Relaxed surfaces of CsTiTe2 (R-3m)

Miller indices refer to the conventional cell with roughly a = 4.3 Å, c = 25.9 Å. A slab's termination, or an adsorbate's site, needn't be the most stable one. Unless it was free, the lattice is the bulk crystal's, which may come from another functional.

A (10-14) slab (8 Cs, 16 Te and 8 Ti atoms), relaxed in r2SCAN:
32
Lattice="8.4429 0 0 0 10.0621 0 0 0 26.6967" pbc="T T F"
Cs 2.142 1.741 8.113
Cs 6.364 1.741 8.113
Te 0.085 5.075 8.154
Te 4.307 5.075 8.154
Te 4.205 8.739 8.854
Te 8.426 8.739 8.854
Ti 2.132 6.793 8.981
Ti 6.353 6.793 8.981
Cs 4.197 3.553 11.56
Cs 8.419 3.553 11.56
Te 2.084 6.668 11.673
Te 6.306 6.668 11.673
Ti 0.017 8.646 11.745
Ti 4.238 8.646 11.745
Te 2.116 0.502 12.001
Te 6.337 0.502 12.001
Te 4.217 8.588 14.696
Te 8.438 8.588 14.696
Ti 2.094 0.444 14.952
Ti 6.315 0.444 14.952
Te 0.027 2.422 15.024
Te 4.248 2.422 15.024
Cs 2.135 5.538 15.137
Cs 6.356 5.538 15.137
Ti 4.201 2.297 17.716
Ti 8.422 2.297 17.716
Te 2.127 0.352 17.843
Te 6.349 0.352 17.843
Te 2.025 4.015 18.543
Te 6.247 4.015 18.543
Cs 4.19 7.349 18.584
Cs 8.412 7.349 18.584

A (11-23) slab (24 Cs, 48 Te and 24 Ti atoms), relaxed in r2SCAN:
96
Lattice="9.1073 0 0 -4.015 29.0674 0 0 0 28.8103" pbc="T T F"
Cs 2.503 0.653 6.469
Cs 0.496 15.187 6.467
Te 0.718 11.718 7.716
Te -1.289 26.251 7.717
Te 1.659 3.308 8.841
Te -0.348 17.841 8.841
Cs 6.389 10.872 9.269
Cs 4.381 25.406 9.269
Te 4.625 0.71 9.537
Te 3.335 7.777 9.458
Te 2.617 15.243 9.536
Te 1.327 22.311 9.458
Cs 7.109 3.543 9.698
Cs 5.102 18.077 9.698
Ti 1.346 12.967 9.853
Ti -0.661 27.5 9.853
Ti 2.345 5.436 10.192
Ti 0.338 19.97 10.192
Te -0.835 13.811 11.026
Te -2.843 28.345 11.026
Te 0.13 6.253 11.288
Te -1.878 20.787 11.287
Ti 2.487 1.931 11.39
Ti 0.479 16.465 11.39
Te 2.656 11.331 11.506
Te 0.648 25.864 11.506
Ti 1.665 8.576 11.619
Ti -0.343 23.109 11.619
Te 3.914 4.297 12
Te 1.907 18.831 12
Cs 5.935 7.373 12.129
Cs 3.927 21.907 12.128
Cs 4.941 14.343 12.287
Cs 2.934 28.877 12.287
Te -0.579 9.897 12.803
Te -2.587 24.431 12.802
Te 0.288 2.622 13.011
Te -1.719 17.156 13.011
Ti 0.542 12.538 13.323
Ti -1.465 27.072 13.323
Ti 1.585 5.047 13.481
Ti -0.423 19.581 13.481
Te 3.66 0.66 13.715
Te 1.653 15.194 13.715
Te 2.74 7.788 13.914
Te 0.733 22.322 13.913
Cs 5.081 10.767 14.159
Cs 3.074 25.301 14.158
Cs 6.107 3.315 14.652
Cs 4.099 17.849 14.652
Te -0.66 6.294 14.897
Te -2.667 20.828 14.897
Te -1.579 13.422 15.095
Te -3.587 27.956 15.095
Ti 0.496 9.035 15.33
Ti -1.511 23.569 15.329
Ti 1.539 1.544 15.487
Ti -0.469 16.078 15.487
Te 1.793 11.46 15.799
Te -0.215 25.994 15.799
Te 2.66 4.186 16.008
Te 0.653 18.72 16.008
Cs 4.239 14.273 16.524
Cs 2.232 28.807 16.523
Cs 5.253 6.709 16.682
Cs 3.246 21.243 16.682
Te 7.274 9.785 16.81
Te 5.266 24.319 16.81
Ti 0.416 5.507 17.192
Ti -1.592 20.041 17.191
Te 8.532 2.752 17.304
Te 6.525 17.286 17.304
Ti -0.406 12.151 17.42
Ti -2.413 26.685 17.42
Te 1.951 7.83 17.523
Te -0.056 22.363 17.523
Te 2.916 0.272 17.784
Te 0.908 14.806 17.784
Ti -0.264 8.647 18.619
Ti -2.272 23.18 18.618
Ti 0.735 1.116 18.957
Ti -1.272 15.65 18.958
Cs 4.079 10.54 19.113
Cs 2.072 25.074 19.112
Te 6.564 13.373 19.274
Te 4.556 27.907 19.273
Te 7.854 6.305 19.353
Te 5.846 20.839 19.352
Cs 4.8 3.21 19.542
Cs 2.792 17.744 19.541
Te 0.422 10.775 19.97
Te -1.586 25.309 19.969
Te 1.363 2.366 21.094
Te -0.644 16.899 21.095
Cs -0.423 13.429 22.344
Cs -2.43 27.963 22.341

A (11-20) slab (8 Cs, 16 Te and 8 Ti atoms), relaxed in r2SCAN:
32
Lattice="7.4075 0 0 2.4682 8.7664 0 0 0 31.1664" pbc="T T F"
Cs 0 0 7.603
Te 2.775 3.082 8.089
Te 7.101 5.685 8.089
Ti 4.938 4.383 9.035
Cs 3.704 0 10.046
Ti 1.234 4.383 10.165
Te 6.344 2.614 10.465
Te 3.531 6.153 10.465
Te 2.499 2.871 12.337
Te 7.376 5.895 12.337
Ti 4.938 4.383 12.429
Cs 0 0 12.663
Cs 3.704 0 14.418
Ti 1.234 4.383 14.48
Te 6.148 2.87 14.585
Te 3.727 5.897 14.585
Te 2.445 2.87 16.58
Te 7.431 5.896 16.58
Cs 0 0 16.748
Ti 4.938 4.383 16.684
Cs 3.704 0 18.501
Ti 1.234 4.383 18.737
Te 6.203 2.871 18.828
Te 3.673 5.895 18.828
Te 2.641 2.614 20.7
Te 7.235 6.153 20.7
Ti 4.938 4.383 21
Cs 0 0 21.119
Ti 1.234 4.383 22.13
Te 6.479 3.082 23.076
Te 3.397 5.685 23.076
Cs 3.704 0 23.561
